Relaxed structures: P3121 GeO2(01-11) on P3221 SiO2(10-11)

1 cell of GeO2(01-11) on 1 of SiO2(10-11), with [2-1-10] along [1-210]; the film is strained by −1.1% and −3.4% in the plane and +1.6% along its normal. The learned potential PET-MAD placed the film on the substrate, for up to three pairs of terminations. DFT then relaxed up to 6 Å on each side of the interface, with the rest of the substrate held and the rest of the film rigid, and the same atoms of each slab alone.

The interface (18 Ge, 72 O and 18 Si atoms), relaxed in r2SCAN+rVV10:
108
Lattice="4.874 0 0 -2.437 6.8404 0 0 0 56" pbc="T T F"
O -0.618 2.595 7.107
Si 3.633 3.105 8.4
O -1.223 4.836 8.599
O 2.072 2.795 8.788
Si -1.845 5.871 9.562
O 1.151 0.482 9.658
Si 1.095 2.146 9.849
O -0.416 2.668 9.796
O 1.733 5.514 10.405
O 1.631 2.411 11.357
Si 1.123 5.906 11.879
O 3.544 0.659 11.982
O -0.387 5.304 11.974
Si 2.595 1.862 12.508
O 2.075 5.252 12.994
O 3.544 3.045 13.053
Si -1.305 4.657 13.18
O 1.675 1.264 13.69
O -0.762 5.041 14.648
Si 1.132 1.648 15.158
O 1.107 3.26 15.285
O -0.345 1.033 15.353
Si 0.173 4.455 15.83
O 2.092 1.036 16.306
O 1.107 5.65 16.375
Si 3.569 0.421 16.501
O -0.762 3.869 17.011
O 4.112 0.805 17.97
Si -1.305 4.253 18.48
O -1.33 5.864 18.606
O 2.092 3.638 18.675
Si 0.173 0.219 19.151
O -0.345 3.641 19.628
O 1.107 1.414 19.696
Si 1.132 3.026 19.823
O 1.675 6.474 20.333
O 1.675 3.41 21.291
Si 3.575 0.015 21.807
O 3.541 1.628 21.924
O -0.332 6.224 21.999
Si 2.603 2.818 22.478
O -1.34 4.013 23.032
O 2.107 6.255 22.952
Si -1.296 5.626 23.154
O 1.663 2.214 23.646
O -0.743 6.02 24.616
Si 1.134 2.615 25.119
O 1.137 4.236 25.197
O -0.329 1.976 25.347
Si 0.189 5.402 25.79
O 2.099 2.023 26.267
O 1.08 6.611 26.394
Si 3.562 1.394 26.498
O -0.751 4.655 26.886
O 4.042 1.859 27.979
O 1.242 0.012 28.423
Ge -1.389 5.125 28.42
O 1.82 4.639 28.566
Ge 0.158 1.117 29.204
O -0.628 4.447 29.835
O 1.197 2.262 29.991
Ge 1.044 3.999 29.998
O 4.04 0.214 30.328
O 1.619 4.529 31.555
Ge 3.457 0.749 31.881
O 3.641 2.485 31.854
O 1.795 0.254 32.031
Ge 2.605 3.611 32.678
O 4.23 0.124 33.318
O -1.222 4.736 33.487
Ge -1.417 6.473 33.469
O 1.61 2.691 33.787
O 1.61 0.175 35.02
Ge 1.021 3.232 35.338
O 1.215 4.97 35.319
O -0.643 2.741 35.489
Ge 0.168 6.095 36.134
O 1.793 2.608 36.78
O 3.652 0.38 36.948
Ge 3.457 2.117 36.93
O -0.827 5.175 37.248
O -0.827 2.66 38.481
O 1.215 0.613 38.781
Ge -1.416 5.716 38.799
O 1.794 5.226 38.951
Ge 0.168 1.739 39.595
O -0.644 5.092 40.241
O 1.215 2.864 40.41
Ge 1.02 4.601 40.392
O 4.047 0.819 40.709
O 1.61 5.144 41.943
O 3.652 3.098 42.242
Ge 3.458 1.36 42.261
O 1.794 0.869 42.412
Ge 2.581 4.202 43.048
O -1.151 5.326 43.717
Ge 1.062 0.178 43.825
O 4.237 0.773 43.834
O 1.606 3.334 44.184
O 1.736 0.7 45.338
O 1.608 5.665 45.679
Ge 3.375 0.389 45.805
Ge 1.119 3.955 45.774
O -0.59 3.772 45.91
O 4.001 1.303 47.065
O 1.902 3.128 47.057
Ge 3.631 3.074 47.449
O -0.649 3.652 48.875

The strained slab of P3121 GeO2(01-11) alone (18 Ge and 36 O atoms), relaxed in r2SCAN+rVV10:
54
Lattice="4.874 0 0 -2.437 6.8404 0 0 0 35.84" pbc="T T F"
O -1.243 6.544 8.434
O -0.553 3.405 8.648
O 1.643 4.724 8.823
Ge -1.536 4.805 8.992
Ge 0.665 0.757 9.669
O 1.412 2.219 10.052
Ge 0.652 3.907 10.054
O 4.059 0.274 10.406
O -0.735 4.981 10.564
O 1.509 4.396 11.58
Ge 3.464 0.811 11.973
O 3.723 2.522 11.953
O 1.77 0.393 12.098
Ge 2.581 3.637 12.685
O 4.234 0.123 13.366
O -1.219 4.735 13.534
Ge -1.413 6.473 13.516
O 1.614 2.69 13.834
O 1.614 0.175 15.067
Ge 1.024 3.232 15.385
O 1.218 4.969 15.367
O -0.64 2.741 15.537
Ge 0.171 6.094 16.181
O 1.797 2.607 16.827
O 3.655 0.379 16.996
Ge 3.461 2.117 16.978
O -0.823 5.174 17.295
O -0.823 2.659 18.528
O 1.218 0.613 18.828
Ge -1.413 5.716 18.847
O 1.797 5.225 18.998
Ge 0.171 1.738 19.642
O -0.64 5.092 20.288
Ge 1.024 4.601 20.439
O 1.218 2.864 20.457
O 4.051 0.818 20.757
O 1.614 5.143 21.99
Ge 3.461 1.36 22.308
O 3.655 3.097 22.289
O 1.797 0.869 22.459
Ge 2.585 4.201 23.096
O -1.147 5.326 23.764
Ge 1.065 0.177 23.873
O 4.241 0.772 23.881
O 1.61 3.333 24.231
O 1.74 0.699 25.385
O 1.612 5.664 25.726
Ge 1.123 3.954 25.821
Ge 3.379 0.388 25.852
O -0.586 3.772 25.958
O 4.004 1.302 27.113
O 1.906 3.127 27.105
Ge 3.635 3.073 27.496
O -0.646 3.652 28.922

The interface (18 Ge, 72 O and 18 Si atoms), relaxed in r2SCAN+rVV10:
108
Lattice="4.874 0 0 -2.437 6.8404 0 0 0 53.76" pbc="T T F"
O 3.217 0.142 6.596
O -1.694 5.485 6.742
Si 2.142 6.693 7.206
O 1.702 3.316 7.328
Si 2.88 4.304 7.785
O 0.51 1.047 7.94
Si 0.67 2.579 8.333
O -0.741 3.442 8.35
O 1.983 5.482 8.784
O 1.455 2.608 9.782
O 3.413 0.697 10.153
Si 1.172 5.924 10.175
O -0.284 5.261 10.376
Si 2.519 1.904 10.793
O 3.544 3.045 11.371
O 2.13 5.372 11.35
Si -1.305 4.657 11.498
O 1.675 1.264 12.008
O -0.762 5.041 12.966
Si 1.132 1.648 13.476
O 1.107 3.26 13.603
O -0.345 1.033 13.671
Si 0.173 4.455 14.148
O 2.092 1.036 14.625
O 1.107 5.65 14.693
Si 3.569 0.421 14.82
O -0.762 3.869 15.33
O 4.112 0.805 16.288
Si -1.305 4.253 16.798
O -1.33 5.864 16.925
O 2.092 3.638 16.993
Si 0.173 0.219 17.47
O -0.345 3.641 17.946
O 1.107 1.414 18.015
Si 1.132 3.026 18.141
O 1.675 6.474 18.651
O 1.675 3.41 19.61
Si 3.658 0.039 20.156
O 3.628 1.657 20.18
O -0.225 6.284 20.529
Si 2.682 2.837 20.731
O -1.272 4.031 21.283
O 2.202 6.305 21.3
Si -1.248 5.616 21.586
O 1.736 2.233 21.882
O -0.914 5.798 23.166
O -0.389 1.969 23.307
Si 1.105 2.585 23.308
O 1.081 4.171 23.594
Si 0.2 5.346 24.267
O 2.069 1.918 24.424
Si 3.585 1.384 24.517
O 1.147 6.623 24.49
O -0.363 4.795 25.697
O -0.535 1.933 25.847
O 2.45 6.18 26.818
Ge 0.317 1.02 27.047
O 2.016 1.328 27.09
Ge -1.156 5.071 27.233
O 2.768 3.816 27.968
Ge 2.856 2.139 28.394
O -0.393 1.548 28.545
O -0.178 5.822 28.49
O 2.146 1.685 29.907
Ge 0.231 5.393 30.131
O 0.024 3.663 30.151
O 1.907 5.836 30.317
Ge 1.064 2.544 30.966
O -0.541 6.014 31.589
Ge -2.205 6.505 31.74
O 0.038 1.402 31.758
O 2.079 3.447 32.058
O 2.079 5.963 33.291
O 2.475 1.168 33.59
Ge 2.669 2.905 33.609
O -0.541 3.397 33.76
Ge 3.522 0.043 34.405
O 1.896 3.53 35.051
Ge 0.232 4.021 35.201
O 0.038 5.758 35.219
O 4.516 0.963 35.519
O -0.358 3.478 36.752
Ge 0.232 0.421 37.07
O 2.475 5.524 37.052
O 1.896 0.912 37.222
Ge -1.353 4.399 37.866
O 4.333 1.045 38.512
Ge 2.669 1.536 38.663
O 2.474 3.273 38.681
O -0.358 5.319 38.98
O 2.079 0.994 40.213
O 0.038 3.04 40.513
Ge 0.232 4.777 40.532
O 1.895 5.268 40.683
Ge 1.108 1.936 41.319
O -0.034 0.811 41.988
O -0.548 5.365 42.104
Ge 2.628 5.96 42.096
O 2.083 2.804 42.455
O 1.953 5.438 43.609
O 2.081 0.473 43.95
Ge 2.57 2.183 44.044
Ge 0.314 5.749 44.076
O -0.595 2.365 44.181
O 1.787 3.01 45.328
O -0.312 4.835 45.336
Ge 0.058 3.064 45.719
O -0.536 2.486 47.146
